Relaxed crystal structures

Rb2Pt (P63/mmc), relaxed in r2SCAN+rVV10:
{"group": "P6_3/mmc", "cell": {"a": 5.535, "c": 7.292}, "sites": [["Rb", "2a", 0, 0, 0], ["Rb", "2d", "1/3", "2/3", 0.75], ["Pt", "2c", "1/3", "2/3", 0.25]]}

RbAuSe3 (C2/c), relaxed in r2SCAN+rVV10:
{"group": "C2/c", "cell": {"a": 6.871, "b": 7.91, "c": 12.971, "beta": 119.15}, "sites": [["Rb", "4e", 0, 0.6626, 0.25], ["Au", "4a", 0, 0, 0], ["Se", "4e", 0, 0.2121, 0.25], ["Se", "8f", 0.2333, 0.0324, 0.4094]]}

Rb2TeS2 (Pmmn), relaxed in r2SCAN+rVV10:
{"group": "Pmmn", "origin": 1, "cell": {"a": 9.627, "b": 7.545, "c": 4.333}, "sites": [["Rb", "4f", 0.3036, 0, 0.3047], ["Te", "2a", 0, 0, 0.8379], ["S", "4e", 0, 0.2526, 0.1889]]}

CsRbTeS2 (Pmn21), relaxed in r2SCAN+rVV10:
{"group": "Pmn2_1", "cell": {"a": 7.639, "b": 10.128, "c": 4.288}, "sites": [["Rb", "2a", 0, 0.5561, 0.5], ["Cs", "2a", 0, 0.9448, 0.4909], ["Te", "2a", 0, 0.2604, 0.0868], ["S", "4b", 0.2453, 0.2603, 0.4586]]}

Rb2TeS2 (C2/c), relaxed in r2SCAN+rVV10:
{"group": "C2/c", "cell": {"a": 12.483, "b": 4.349, "c": 12.136, "beta": 105.2}, "sites": [["Rb", "8f", 0.1485, 0.2893, 0.0973], ["Te", "4e", 0, 0.85, 0.25], ["S", "8f", 0.1255, 0.207, 0.3775]]}

Rb2TeS2 (C2/c), relaxed in r2SCAN:
{"group": "C2/c", "cell": {"a": 12.695, "b": 4.483, "c": 12.128, "beta": 105.11}, "sites": [["Rb", "8f", 0.1462, 0.2983, 0.0968], ["Te", "4e", 0, 0.8559, 0.25], ["S", "8f", 0.1252, 0.1947, 0.3771]]}
